Relaxed point defects in Ba3Nb16O23 (Cmmm)

Each is one defect in a periodic cell, named by the atoms that it adds and removes. Nearby atoms may have rearranged, and its site needn't be the most stable one. Unless it was free, the lattice is the bulk crystal's, which may come from another functional.

One interstitial He atom (Ba6HeNb32O46), relaxed in r2SCAN with the lattice free:
85
Lattice="0 0 8.3411 6.2428 10.4886 -12.5116 -0.0247 20.9917 -25.0232" pbc="T T T"
O 4.138 27.272 -31.268
O 4.309 25.144 -29.187
Nb 2.104 23.094 -27.1
Nb 4.169 25.055 -27.093
O 4.138 27.272 -27.106
O 2.019 23.031 -25.016
Nb 4.109 23.093 -25.016
O 4.27 25.143 -25.016
O 1.987 20.969 -22.937
Nb 4.086 20.967 -22.931
Nb 2.104 23.094 -22.932
Nb 4.169 25.055 -22.94
Nb 4.103 18.841 -20.846
O 2.011 18.892 -20.846
Ba -0.008 20.979 -20.846
O 4.174 20.968 -20.846
O 2.018 23.009 -20.846
Nb 4.109 23.099 -20.846
O 2.077 16.784 -18.763
Nb 4.157 16.886 -18.769
O -0.012 18.806 -18.761
Nb 2.102 18.855 -18.76
O 1.987 20.969 -18.754
Nb 4.086 20.967 -18.76
O 2.003 14.66 -16.675
Ba 6.058 14.698 -16.675
Ba -0.006 16.754 -16.675
O 4.233 16.791 -16.675
Nb 4.102 18.837 -16.675
O 2.011 18.888 -16.675
Ba -0.006 20.974 -16.675
O 4.171 20.966 -16.675
Nb 0.007 12.6 -14.589
Nb 4.135 12.586 -14.583
Nb 2.079 14.569 -14.589
O 0.006 14.701 -14.58
O 4.161 14.665 -14.592
O 2.077 16.784 -14.588
Nb 4.157 16.886 -14.581
O -0.012 18.806 -14.589
Nb 2.102 18.855 -14.59
O 2.077 10.488 -12.505
O 0.006 12.498 -12.505
Nb 2.14 12.614 -12.505
O 4.233 12.556 -12.505
O 2.003 14.663 -12.505
Ba -0.004 16.758 -12.505
O 4.243 16.79 -12.505
O 0.003 10.478 -10.42
Nb 2.162 10.476 -10.417
O 4.26 10.474 -10.418
Nb 0.007 12.6 -10.42
Nb 4.135 12.586 -10.427
Nb 2.079 14.569 -10.421
O 0.006 14.701 -10.429
O 4.161 14.665 -10.417
Nb 2.142 8.343 -8.334
O 4.233 8.39 -8.334
O 0.001 8.456 -8.334
O 2.078 10.477 -8.334
O 0.005 12.495 -8.334
Nb 2.138 12.61 -8.334
O 4.228 12.56 -8.334
Nb 2.082 6.389 -6.251
Nb 2.162 10.476 -6.251
O -0.003 6.256 -6.244
Nb 0.001 8.356 -6.248
Nb 4.141 8.353 -6.249
O 0.003 10.478 -6.248
O 4.26 10.474 -6.25
He 2.19 4.23 -4.164
O 1.991 6.341 -4.164
Nb 2.145 8.364 -4.164
O 4.236 8.396 -4.164
O -0.001 8.46 -4.164
O 0.01 2.155 -2.08
O -0.003 6.256 -2.083
Nb 2.082 6.389 -2.076
Nb 0.001 8.356 -2.079
Nb 4.141 8.353 -2.078
O 2.118 4.17 -1.987
Ba 0.024 4.2 0.007
O 1.995 6.301 0.007
O 2.118 4.17 2.001
O 0.01 2.155 2.094

One interstitial C atom (Ba9CNb48O69), relaxed in r2SCAN with the lattice free:
127
Lattice="-6.2434 -10.4983 0 -0.0276 21.0131 0 0 0 -12.501" pbc="T T T"
Ba -6.228 -6.246 -12.486
Ba -6.249 10.491 -12.487
Ba -0.056 16.824 -12.494
Nb -4.141 2.142 -12.411
O -4.167 -6.298 -10.431
Nb -4.172 -4.082 -10.428
Nb -2.122 -2.112 -10.42
Nb -4.096 0.025 -10.426
O -1.998 0.013 -10.426
Nb -2.117 2.13 -10.429
O -0.005 2.177 -10.437
Nb -4.191 4.123 -10.426
O -2.104 4.202 -10.425
O -4.188 6.324 -10.427
O -0.015 6.279 -10.427
Nb -2.102 6.418 -10.428
Nb -4.151 8.39 -10.429
Nb -0.017 8.377 -10.433
O -4.284 10.515 -10.426
Nb -2.195 10.51 -10.432
O -0.019 10.514 -10.427
Nb -4.157 12.64 -10.432
Nb -0.022 12.643 -10.425
Nb -2.118 14.623 -10.42
O -0.028 14.747 -10.428
O -2.114 16.836 -10.431
O -0.031 18.848 -10.44
Ba -6.239 -10.492 -8.347
O -4.256 -4.177 -8.347
Nb -4.125 -2.127 -8.347
O -2.024 -2.068 -8.347
O -4.187 0.018 -8.347
O -2.03 2.104 -8.347
Nb -4.12 2.156 -8.347
O -4.269 4.204 -8.347
Ba -0.01 4.228 -8.347
O -2.016 6.331 -8.347
O -4.244 8.429 -8.347
Nb -2.146 8.384 -8.347
O -0.013 8.482 -8.347
O -2.1 10.518 -8.347
O -0.022 12.546 -8.347
O -4.258 12.603 -8.347
Nb -2.17 12.652 -8.347
O -2.024 14.711 -8.347
Ba -0.029 16.806 -8.347
O -4.167 -6.298 -6.264
Nb -4.172 -4.082 -6.266
Nb -2.122 -2.112 -6.275
Nb -4.096 0.025 -6.268
O -1.998 0.013 -6.268
Nb -2.117 2.13 -6.266
O -0.005 2.177 -6.258
Nb -4.191 4.123 -6.268
O -2.104 4.202 -6.27
O -4.188 6.324 -6.268
O -0.015 6.279 -6.268
Nb -2.102 6.418 -6.266
Nb -4.151 8.39 -6.266
Nb -0.017 8.377 -6.262
O -4.284 10.515 -6.269
Nb -2.195 10.51 -6.263
O -0.019 10.514 -6.267
Nb -4.157 12.64 -6.263
Nb -0.022 12.643 -6.27
Nb -2.118 14.623 -6.274
O -0.028 14.747 -6.267
O -2.114 16.836 -6.264
O -0.031 18.848 -6.255
Nb -4.141 2.142 -4.284
Ba -6.228 -6.246 -4.209
O -4.256 -4.179 -4.182
Nb -4.121 -2.128 -4.183
O -2.028 -2.074 -4.182
O -4.18 0.005 -4.186
O -2.03 2.109 -4.167
O -4.26 4.212 -4.167
O -2.019 6.319 -4.18
O -4.253 8.426 -4.181
Nb -2.162 8.37 -4.191
O -0.018 8.479 -4.182
Ba -6.249 10.491 -4.208
O -2.1 10.512 -4.183
O -4.261 12.603 -4.18
O -0.036 12.554 -4.186
Nb -2.17 12.655 -4.185
O -2.031 14.707 -4.181
Ba -0.056 16.824 -4.201
O -4.182 -6.297 -2.097
Nb -4.17 -4.08 -2.097
Nb -2.115 -2.12 -2.097
Nb -4.092 -0.072 -2.097
O -1.984 0.016 -2.097
C -4.197 2.065 -2.097
Nb -2.045 2.117 -2.097
O -0.028 2.171 -2.097
Nb -4.2 4.179 -2.097
O -2.113 4.181 -2.097
O -4.208 6.32 -2.097
O -0.014 6.282 -2.097
Nb -2.093 6.42 -2.097
Nb -4.152 8.391 -2.097
Nb -0.018 8.379 -2.097
O -4.281 10.512 -2.097
Nb -2.189 10.507 -2.097
O -0.037 10.499 -2.097
Nb -4.144 12.64 -2.097
Nb -0.108 12.645 -2.097
Nb -2.136 14.628 -2.097
O -0.031 14.753 -2.097
O -2.115 16.832 -2.097
O -0.027 18.843 -2.097
O -4.256 -4.179 -0.012
Nb -4.121 -2.128 -0.01
O -2.028 -2.074 -0.012
O -4.18 0.005 -0.008
O -2.03 2.109 -0.026
O -4.26 4.212 -0.027
O -2.019 6.319 -0.014
O -4.253 8.426 -0.013
Nb -2.162 8.37 -0.003
O -0.018 8.479 -0.011
O -2.1 10.512 -0.011
O -4.261 12.603 -0.014
O -0.036 12.554 -0.008
Nb -2.17 12.655 -0.009
O -2.031 14.707 -0.013

One interstitial H atom (Ba9HNb48O69), relaxed in r2SCAN with the lattice free:
127
Lattice="6.2485 -10.4874 0 0.0012 -20.9741 0 0 0 -12.5019" pbc="T T T"
O 6.248 -29.29 -10.426
O 4.165 -27.273 -10.425
Nb 4.166 -25.065 -10.425
Nb 2.112 -23.093 -10.424
O 1.992 -20.974 -10.426
Nb 4.088 -20.977 -10.424
Nb 2.116 -18.854 -10.425
Nb 6.248 -18.854 -10.424
Nb 4.167 -16.885 -10.425
O 2.085 -16.784 -10.422
O 0.001 -14.708 -10.428
O 4.165 -14.675 -10.426
Nb 2.083 -14.578 -10.421
O 6.247 -12.653 -10.421
Nb 0.003 -12.606 -10.422
Nb 4.136 -12.605 -10.423
O 0.003 -10.489 -10.426
Nb 2.159 -10.487 -10.422
O 4.257 -10.486 -10.428
Nb 4.135 -8.368 -10.425
Nb 2.082 -6.396 -10.424
O 0 -6.265 -10.425
O 2.083 -4.187 -10.425
Ba 6.249 -27.248 -8.341
O 4.252 -25.158 -8.341
O 2.02 -23.056 -8.341
Nb 4.111 -23.109 -8.341
Ba 0.002 -20.973 -8.341
O 4.177 -20.976 -8.341
O 2.021 -18.893 -8.341
Nb 4.113 -18.841 -8.341
O 4.252 -16.792 -8.341
O 1.999 -14.671 -8.341
Ba 6.247 -14.704 -8.341
Nb 2.137 -12.62 -8.341
O 4.228 -12.569 -8.341
O 0 -12.511 -8.341
O 2.075 -10.486 -8.341
O 0 -8.465 -8.341
Nb 2.137 -8.353 -8.341
O 4.229 -8.405 -8.341
O 1.997 -6.303 -8.341
O 6.248 -29.29 -6.256
O 4.165 -27.273 -6.258
Nb 4.166 -25.065 -6.258
Nb 2.112 -23.093 -6.259
O 1.992 -20.974 -6.257
Nb 4.088 -20.977 -6.258
Nb 2.116 -18.854 -6.258
Nb 6.248 -18.854 -6.259
Nb 4.167 -16.885 -6.258
O 2.085 -16.784 -6.261
O 0.001 -14.708 -6.255
O 4.165 -14.675 -6.257
Nb 2.083 -14.578 -6.262
O 6.247 -12.653 -6.262
Nb 0.003 -12.606 -6.261
Nb 4.136 -12.605 -6.26
O 0.003 -10.489 -6.257
Nb 2.159 -10.487 -6.261
O 4.257 -10.486 -6.255
Nb 4.135 -8.368 -6.258
Nb 2.082 -6.396 -6.259
O 0 -6.265 -6.258
O 2.083 -4.187 -6.257
Ba 6.244 -27.249 -4.179
O 4.251 -25.155 -4.174
O 2.018 -23.056 -4.174
Nb 4.11 -23.105 -4.172
O 6.247 -23 -4.176
Ba 0.005 -20.966 -4.179
O 4.177 -20.974 -4.174
O 6.248 -18.953 -4.175
O 2.019 -18.891 -4.174
Nb 4.111 -18.84 -4.176
O 4.252 -16.791 -4.174
O 2 -14.673 -4.175
Nb 2.139 -12.622 -4.178
O 4.232 -12.571 -4.174
O 2.075 -10.484 -4.177
Nb 2.133 -8.35 -4.173
O 4.226 -8.403 -4.174
O 1.997 -6.302 -4.175
Ba 0.003 -4.221 -4.181
O 6.245 -29.281 -2.09
O 4.161 -27.269 -2.09
O 6.246 -25.198 -2.09
Nb 4.159 -25.064 -2.09
Nb 2.113 -23.089 -2.09
Nb 6.248 -23.099 -2.09
O 1.988 -20.971 -2.09
Nb 4.085 -20.979 -2.09
O 6.246 -20.974 -2.09
Nb 2.115 -18.852 -2.09
Nb 4.171 -16.89 -2.09
O 2.083 -16.775 -2.09
O 4.167 -14.677 -2.09
Nb 2.082 -14.601 -2.09
H 2.144 -12.608 -2.09
Nb 4.158 -12.607 -2.09
O 6.238 -12.65 -2.09
Nb 2.165 -10.479 -2.09
O 4.26 -10.482 -2.09
Nb 0.003 -8.367 -2.09
Nb 4.135 -8.362 -2.09
Nb 2.079 -6.394 -2.09
O 0 -6.265 -2.09
O 2.079 -4.186 -2.09
Ba 6.244 -27.249 -0.002
O 4.251 -25.155 -0.007
O 2.018 -23.056 -0.007
Nb 4.11 -23.105 -0.009
O 6.247 -23 -0.005
Ba 0.005 -20.966 -0.002
O 4.177 -20.974 -0.007
O 6.248 -18.953 -0.006
O 2.019 -18.891 -0.007
Nb 4.111 -18.84 -0.005
O 4.252 -16.791 -0.007
O 2 -14.673 -0.006
Nb 2.139 -12.622 -0.003
O 4.232 -12.571 -0.007
O 2.075 -10.484 -0.004
Nb 2.133 -8.35 -0.008
O 4.226 -8.403 -0.007
O 1.997 -6.302 -0.006
Ba 0.003 -4.221 0

One interstitial B atom (BBa9Nb48O69), relaxed in r2SCAN with the lattice free:
127
Lattice="6.2524 -10.51 0 -0.0123 -21.0273 0 0 0 -12.5058" pbc="T T T"
Ba 6.224 -27.334 -12.491
Nb 4.096 -23.164 -12.502
O 6.227 -23.067 -12.501
Ba 0.01 -21.003 -12.486
Nb 4.104 -18.882 -12.498
O 2.082 -10.496 -12.501
Ba 0.017 -4.245 -12.485
Nb 2.122 -12.646 -12.414
O 6.239 -29.363 -10.431
O 4.156 -27.345 -10.424
O 6.24 -25.256 -10.422
Nb 4.151 -25.133 -10.415
Nb 2.108 -23.148 -10.427
O 1.981 -21.023 -10.42
Nb 4.07 -21.021 -10.426
Nb 2.112 -18.897 -10.423
Nb 4.161 -16.927 -10.423
O 2.076 -16.83 -10.423
O 4.159 -14.708 -10.419
Nb 2.073 -14.624 -10.418
Nb -0.008 -12.642 -10.42
Nb 4.144 -12.635 -10.42
O -0.004 -10.513 -10.422
Nb 2.163 -10.523 -10.421
O 4.259 -10.511 -10.422
Nb 0.001 -8.376 -10.427
Nb 4.136 -8.386 -10.416
Nb 2.083 -6.41 -10.423
O -0.003 -6.278 -10.421
O 2.085 -4.195 -10.423
O 0.003 -2.169 -10.427
O 4.242 -25.22 -8.342
Nb 4.101 -23.163 -8.342
O 2.012 -23.112 -8.342
Ba -0.003 -21.026 -8.342
O 4.166 -21.026 -8.342
O 2.02 -18.937 -8.342
Nb 4.118 -18.892 -8.342
Ba -0.01 -16.808 -8.342
O 4.249 -16.839 -8.342
O 1.991 -14.707 -8.342
Nb 2.14 -12.657 -8.342
O 4.232 -12.604 -8.342
O -0.005 -12.545 -8.342
O 2.073 -10.518 -8.342
O 0 -8.481 -8.342
Nb 2.134 -8.371 -8.342
O 4.233 -8.427 -8.342
O 1.999 -6.321 -8.342
Ba -0.001 -4.225 -8.342
O 6.239 -29.363 -6.252
O 4.156 -27.345 -6.26
O 6.24 -25.256 -6.262
Nb 4.151 -25.133 -6.269
Nb 2.108 -23.148 -6.257
O 1.981 -21.023 -6.264
Nb 4.07 -21.021 -6.257
Nb 2.112 -18.897 -6.261
Nb 4.161 -16.927 -6.261
O 2.076 -16.83 -6.261
O 4.159 -14.708 -6.265
Nb 2.073 -14.624 -6.266
Nb -0.008 -12.642 -6.264
Nb 4.144 -12.635 -6.263
O -0.004 -10.513 -6.262
Nb 2.163 -10.523 -6.263
O 4.259 -10.511 -6.262
Nb 0.001 -8.376 -6.257
Nb 4.136 -8.386 -6.267
Nb 2.083 -6.41 -6.26
O -0.003 -6.278 -6.263
O 2.085 -4.195 -6.261
O 0.003 -2.169 -6.257
Nb 2.122 -12.646 -4.269
Ba 6.224 -27.334 -4.193
O 4.236 -25.217 -4.176
Nb 4.096 -23.164 -4.182
O 2.006 -23.114 -4.174
O 6.227 -23.067 -4.182
Ba 0.01 -21.003 -4.197
O 4.165 -21.023 -4.177
O 2.012 -18.938 -4.175
Nb 4.104 -18.882 -4.186
O 4.245 -16.832 -4.173
O 1.999 -14.715 -4.169
O 4.235 -12.612 -4.168
O 2.082 -10.496 -4.183
O -0.004 -8.475 -4.176
Nb 2.131 -8.363 -4.178
O 4.227 -8.417 -4.177
O 1.999 -6.312 -4.175
Ba 0.017 -4.245 -4.199
O 4.156 -27.342 -2.089
O 6.234 -25.265 -2.089
Nb 4.137 -25.143 -2.089
Nb 2.122 -23.15 -2.089
Nb 6.155 -23.158 -2.089
O 1.981 -21.029 -2.089
Nb 4.076 -21.011 -2.089
O 6.22 -21 -2.089
O -0.01 -18.855 -2.089
Nb 2.113 -18.908 -2.089
Nb 6.243 -18.887 -2.089
Nb 4.175 -16.937 -2.089
O 2.063 -16.848 -2.089
Nb 2.069 -14.691 -2.089
O 4.158 -14.7 -2.089
B 2.067 -12.567 -2.089
Nb 4.219 -12.63 -2.089
O 4.275 -10.509 -2.089
Nb 2.173 -10.424 -2.089
Nb 4.144 -8.379 -2.089
Nb 2.087 -6.406 -2.089
O 0.001 -6.278 -2.089
O 2.073 -4.195 -2.089
O 0.01 -2.171 -2.089
O 4.236 -25.217 -0.002
O 2.006 -23.114 -0.004
O 4.165 -21.023 -0.001
O 2.012 -18.938 -0.003
O 4.245 -16.832 -0.005
O 1.999 -14.715 -0.009
O 4.235 -12.612 -0.01
O -0.004 -8.475 -0.002
Nb 2.131 -8.363 0
O 4.227 -8.417 -0.001
O 1.999 -6.312 -0.003

One interstitial N atom (Ba9NNb48O69), relaxed in r2SCAN with the lattice free:
127
Lattice="6.2362 -10.4911 0 -0.037 -21.0042 0 0 0 -12.4981" pbc="T T T"
Ba 6.178 -27.291 -12.491
Ba -0.018 -20.98 -12.486
Nb 4.074 -18.844 -12.494
Ba 0.034 -4.249 -12.473
Nb 2.106 -12.628 -12.391
O 4.124 -27.314 -10.418
Nb 4.118 -25.101 -10.409
Nb 2.082 -23.118 -10.421
O 1.955 -20.994 -10.415
Nb 4.048 -20.987 -10.42
O 6.216 -20.994 -10.42
Nb 2.086 -18.872 -10.42
Nb 6.215 -18.859 -10.42
O -0.032 -18.833 -10.426
Nb 4.139 -16.894 -10.417
O 2.051 -16.807 -10.415
O 6.224 -16.761 -10.416
O -0.026 -14.735 -10.424
O 4.139 -14.681 -10.409
Nb 2.051 -14.61 -10.42
Nb -0.016 -12.63 -10.418
Nb 4.128 -12.614 -10.421
Nb 2.143 -10.515 -10.419
O 4.243 -10.5 -10.418
Nb 4.124 -8.374 -10.408
Nb 2.076 -6.41 -10.417
O 2.081 -4.192 -10.419
O 0 -2.168 -10.427
O 4.217 -25.19 -8.337
O 1.98 -23.082 -8.337
Nb 4.069 -23.132 -8.337
Ba -0.027 -21.001 -8.337
O 4.136 -20.999 -8.337
O 1.996 -18.908 -8.337
Nb 4.093 -18.866 -8.337
Ba -0.028 -16.793 -8.337
O 4.221 -16.812 -8.337
O 1.976 -14.687 -8.337
Nb 2.121 -12.64 -8.337
O 4.212 -12.588 -8.337
O -0.021 -12.535 -8.337
O 2.056 -10.505 -8.337
O -0.012 -8.47 -8.337
Nb 2.122 -8.363 -8.337
O 4.222 -8.422 -8.337
O 1.99 -6.312 -8.337
Ba -0.003 -4.218 -8.337
O 4.124 -27.314 -6.255
Nb 4.118 -25.101 -6.264
Nb 2.082 -23.118 -6.253
O 1.955 -20.994 -6.258
Nb 4.048 -20.987 -6.254
O 6.216 -20.994 -6.254
Nb 2.086 -18.872 -6.253
Nb 6.215 -18.859 -6.253
Nb 4.139 -16.894 -6.257
O 2.051 -16.807 -6.259
O 6.224 -16.761 -6.258
O 4.139 -14.681 -6.265
Nb 2.051 -14.61 -6.253
Nb -0.016 -12.63 -6.256
Nb 4.128 -12.614 -6.252
Nb 2.143 -10.515 -6.254
O 4.243 -10.5 -6.255
Nb 4.124 -8.374 -6.265
Nb 2.076 -6.41 -6.257
O 2.081 -4.192 -6.254
O -0.032 -18.833 -6.247
O -0.026 -14.735 -6.249
O 0 -2.168 -6.247
Nb 2.106 -12.628 -4.282
Ba 6.178 -27.291 -4.182
O 4.203 -25.187 -4.172
O 1.976 -23.081 -4.17
Nb 4.068 -23.134 -4.166
O 6.205 -23.033 -4.169
Ba -0.018 -20.98 -4.187
O 4.134 -20.989 -4.174
O 6.218 -18.955 -4.173
O 1.982 -18.903 -4.17
Nb 4.074 -18.844 -4.179
O 4.22 -16.793 -4.172
O 4.212 -12.603 -4.154
O 2.061 -10.497 -4.17
Nb 2.128 -8.365 -4.166
O 4.22 -8.414 -4.172
O 1.991 -6.314 -4.172
Ba 0.034 -4.249 -4.201
O 2.008 -14.701 -4.147
O 4.132 -27.312 -2.088
Nb 4.107 -25.104 -2.088
Nb 2.093 -23.125 -2.088
Nb 6.07 -23.119 -2.088
O 1.968 -20.988 -2.088
Nb 4.059 -20.991 -2.088
O 6.205 -20.99 -2.088
Nb 2.081 -18.875 -2.088
O -0.021 -18.845 -2.088
Nb 4.144 -16.878 -2.088
O 2.027 -16.798 -2.088
O -0.008 -14.715 -2.088
Nb 2.109 -14.671 -2.088
O 4.22 -14.684 -2.088
Nb 4.189 -12.648 -2.088
O 6.196 -12.63 -2.088
N 2.004 -12.528 -2.088
O 4.227 -10.516 -2.088
Nb 2.136 -10.364 -2.088
Nb -0.01 -8.38 -2.088
Nb 4.13 -8.37 -2.088
Nb 2.084 -6.415 -2.088
O -0.008 -6.29 -2.088
O 2.062 -4.193 -2.088
O 4.203 -25.187 -0.003
O 1.976 -23.081 -0.005
Nb 4.068 -23.134 -0.009
O 6.205 -23.033 -0.006
O 4.134 -20.989 -0.002
O 6.218 -18.955 -0.003
O 1.982 -18.903 -0.006
O 4.22 -16.793 -0.004
O 2.008 -14.701 -0.028
O 4.212 -12.603 -0.022
O 2.061 -10.497 -0.005
Nb 2.128 -8.365 -0.009
O 4.22 -8.414 -0.003
O 1.991 -6.314 -0.003

One interstitial Ni atom (Ba9Nb48NiO69, net moment 1 μB), relaxed in r2SCAN with the lattice free:
127
Lattice="-6.2661 -10.4917 0 0.0003 20.9834 0 0 0 -12.5166" pbc="T T T"
Ba -6.246 -6.292 -12.51
Nb -4.12 -2.137 -12.515
O -2.026 -2.078 -12.515
Ba -0.002 -0.003 -12.512
Nb -4.122 2.123 -12.514
O -1.989 6.296 -12.515
Nb -2.14 12.611 -12.515
O -6.261 -8.333 -10.434
O -4.168 -6.316 -10.434
O -6.257 -4.231 -10.434
Nb -4.171 -4.096 -10.434
Nb -6.252 -2.128 -10.434
Nb -2.121 -2.125 -10.434
O -6.263 -0.009 -10.434
Nb -4.098 0.001 -10.434
O -1.997 -0.004 -10.434
Nb -2.117 2.113 -10.434
Nb -4.178 4.081 -10.434
O -2.094 4.183 -10.434
O -4.163 6.289 -10.434
Nb -2.078 6.391 -10.434
O -6.261 8.307 -10.434
Nb -4.139 8.355 -10.434
O -4.263 10.472 -10.434
Nb -2.162 10.478 -10.434
Nb -4.138 12.594 -10.434
Nb -0.006 12.602 -10.434
Nb -2.087 14.569 -10.434
O 0 14.704 -10.434
O -2.086 16.786 -10.434
Ba -6.246 -6.292 -8.358
O -4.249 -4.187 -8.352
Nb -4.12 -2.137 -8.353
O -2.026 -2.078 -8.353
O -6.257 -2.025 -8.352
Ba -0.002 -0.003 -8.356
Nb -4.122 2.123 -8.354
O -4.268 4.18 -8.352
O -1.989 6.296 -8.353
Nb -2.14 12.611 -8.354
O -2.004 14.663 -8.352
Ba -0.02 16.763 -8.352
O -4.185 -0.002 -8.349
O -2.026 2.077 -8.349
O -4.231 8.384 -8.345
Nb -2.131 8.35 -8.347
O -2.072 10.479 -8.349
O 0 12.505 -8.349
O -4.233 12.553 -8.347
O -6.261 -8.324 -6.262
O -4.174 -6.314 -6.265
O -6.234 -4.225 -6.294
Nb -4.166 -4.089 -6.269
Nb -6.24 -2.115 -6.269
Nb -2.128 -2.096 -6.281
O -6.26 -0.001 -6.264
Nb -4.097 0.01 -6.262
O -1.997 0.007 -6.263
Nb -2.115 2.124 -6.264
Nb -4.186 4.056 -6.297
O -2.097 4.19 -6.272
Nb -2.025 6.398 -6.292
O -6.262 8.334 -6.28
Nb -4.134 8.392 -6.286
O -4.261 10.473 -6.254
Nb -2.155 10.469 -6.263
Nb -4.14 12.601 -6.263
Nb -0.004 12.609 -6.263
Nb -2.097 14.557 -6.279
O -0.006 14.705 -6.259
O -2.094 16.794 -6.28
O -4.151 6.277 -6.21
Ba -6.224 -6.302 -4.176
O -4.242 -4.179 -4.176
Nb -4.116 -2.128 -4.176
O -2.03 -2.068 -4.176
O -6.239 -2.014 -4.176
O -4.18 0.017 -4.176
Ba -0.008 -0.007 -4.176
O -6.264 2.026 -4.176
Nb -4.125 2.145 -4.176
O -2.03 2.091 -4.176
O -4.232 4.232 -4.176
Ni -3.867 6.254 -4.176
O -1.805 6.278 -4.176
O -4.227 8.353 -4.176
Nb -2.092 8.359 -4.176
O -2.067 10.476 -4.176
O -4.234 12.552 -4.176
Nb -2.143 12.61 -4.176
O -2.034 14.65 -4.176
Ba -0.367 16.757 -4.176
O -6.261 -8.324 -2.089
O -4.174 -6.314 -2.086
O -6.234 -4.225 -2.057
Nb -4.166 -4.089 -2.083
Nb -6.24 -2.115 -2.083
Nb -2.128 -2.096 -2.071
O -6.26 -0.001 -2.087
Nb -4.097 0.01 -2.09
O -1.997 0.007 -2.089
Nb -2.115 2.124 -2.088
Nb -4.186 4.056 -2.054
O -2.097 4.19 -2.079
O -4.151 6.277 -2.142
Nb -2.025 6.398 -2.059
O -6.262 8.334 -2.071
Nb -4.134 8.392 -2.065
O -4.261 10.473 -2.098
Nb -2.155 10.469 -2.088
Nb -4.14 12.601 -2.088
Nb -0.004 12.609 -2.088
Nb -2.097 14.557 -2.072
O -0.006 14.705 -2.092
O -2.094 16.794 -2.072
O -4.249 -4.187 0
O -6.257 -2.025 0.001
O -4.185 -0.002 -0.003
O -2.026 2.077 -0.002
O -4.268 4.18 0.001
O -4.231 8.384 -0.007
Nb -2.131 8.35 -0.005
O -2.072 10.479 -0.003
O 0 12.505 -0.003
O -4.233 12.553 -0.004
O -2.004 14.663 0
Ba -0.02 16.763 0.001

One interstitial S atom (Ba9Nb48O69S, net moment 1 μB), relaxed in r2SCAN with the lattice free:
127
Lattice="6.2398 -10.5127 0 -0.0595 -21.0607 0 0 0 -12.5319" pbc="T T T"
Ba 6.142 -27.349 -12.496
O 4.157 -25.258 -12.521
Nb 4.047 -23.201 -12.501
O 6.172 -23.103 -12.522
Ba -0.03 -21.009 -12.479
O 4.111 -21.036 -12.53
Nb 4.055 -18.891 -12.516
O 4.205 -16.835 -12.528
O 2.029 -14.76 -12.503
O 4.248 -12.626 -12.526
O 2.065 -10.507 -12.524
Nb 2.118 -8.375 -12.527
O 4.215 -8.416 -12.529
Ba 0.05 -4.283 -12.473
Nb 2.109 -12.673 -12.302
O -0.054 -18.886 -10.455
O 4.101 -27.383 -10.439
O 6.191 -25.283 -10.426
Nb 4.095 -25.168 -10.427
Nb 2.066 -23.174 -10.442
Nb 6.191 -23.176 -10.442
O 1.942 -21.043 -10.436
Nb 4.033 -21.021 -10.448
O 6.202 -21.035 -10.435
Nb 2.073 -18.916 -10.445
Nb 6.196 -18.897 -10.449
O 2.034 -16.855 -10.433
Nb 4.131 -16.928 -10.441
O 6.22 -16.799 -10.44
Nb 2.041 -14.662 -10.436
O 4.145 -14.712 -10.403
Nb 4.145 -12.641 -10.436
Nb 2.135 -10.521 -10.442
O 4.239 -10.516 -10.425
Nb 4.121 -8.389 -10.429
Nb 2.074 -6.424 -10.436
O 2.078 -4.196 -10.434
O 0.007 -2.164 -10.437
O 4.19 -25.249 -8.359
Nb 4.053 -23.186 -8.359
O 1.967 -23.13 -8.359
O 6.204 -23.076 -8.359
Ba -0.043 -21.047 -8.359
O 4.119 -21.046 -8.359
O 1.984 -18.952 -8.359
Nb 4.083 -18.909 -8.359
O 4.211 -16.855 -8.359
Ba -0.048 -16.836 -8.359
O 1.965 -14.717 -8.359
Nb 2.11 -12.666 -8.359
O 4.204 -12.606 -8.359
O 2.045 -10.525 -8.359
O -0.024 -8.482 -8.359
Nb 2.114 -8.381 -8.359
O 4.218 -8.43 -8.359
O 1.983 -6.328 -8.359
Ba -0.004 -4.231 -8.359
O 4.101 -27.383 -6.28
O 6.191 -25.283 -6.292
Nb 4.095 -25.168 -6.292
Nb 2.066 -23.174 -6.276
Nb 6.191 -23.176 -6.277
O 1.942 -21.043 -6.283
Nb 4.033 -21.021 -6.271
O 6.202 -21.035 -6.284
O -0.054 -18.886 -6.264
Nb 2.073 -18.916 -6.274
Nb 6.196 -18.897 -6.269
O 2.034 -16.855 -6.286
Nb 4.131 -16.928 -6.277
O 6.22 -16.799 -6.278
Nb 2.041 -14.662 -6.282
O 4.145 -14.712 -6.315
Nb 4.145 -12.641 -6.283
Nb 2.135 -10.521 -6.276
O 4.239 -10.516 -6.294
Nb 4.121 -8.389 -6.29
Nb 2.074 -6.424 -6.282
O 2.078 -4.196 -6.284
O 0.007 -2.164 -6.282
Nb 2.109 -12.673 -4.416
Ba 6.142 -27.349 -4.222
O 4.157 -25.258 -4.198
Nb 4.047 -23.201 -4.217
O 1.96 -23.14 -4.184
O 6.172 -23.103 -4.197
Ba -0.03 -21.009 -4.24
O 4.111 -21.036 -4.189
O 1.962 -18.954 -4.186
O 6.203 -18.976 -4.186
Nb 4.055 -18.891 -4.203
O 4.205 -16.835 -4.191
O 2.029 -14.76 -4.215
O 4.248 -12.626 -4.193
O 2.065 -10.507 -4.195
Nb 2.118 -8.375 -4.192
O 4.215 -8.416 -4.19
O 1.987 -6.327 -4.186
Ba 0.05 -4.283 -4.245
O 4.104 -27.399 -2.093
O 6.174 -25.304 -2.093
Nb 4.082 -25.206 -2.093
Nb 2.117 -23.19 -2.093
Nb 5.897 -23.208 -2.093
O 1.957 -21.064 -2.093
Nb 4.05 -21.006 -2.093
O 6.171 -21.03 -2.093
O -0.042 -18.957 -2.093
Nb 2.053 -18.981 -2.093
Nb 6.209 -18.915 -2.093
O 1.956 -16.945 -2.093
Nb 4.122 -16.849 -2.093
O 6.215 -16.827 -2.093
Nb 2.154 -14.954 -2.093
O 4.309 -14.67 -2.093
Nb 4.357 -12.657 -2.093
S 1.98 -12.604 -2.093
O 4.251 -10.515 -2.093
Nb 2.127 -10.274 -2.093
Nb 4.146 -8.396 -2.093
Nb 2.069 -6.434 -2.093
O 2.047 -4.204 -2.093
O 0.03 -2.1 -2.093
O 1.96 -23.14 -0.002
O 1.962 -18.954 -0.001
O 6.203 -18.976 -0.001
O 1.987 -6.327 -0.001
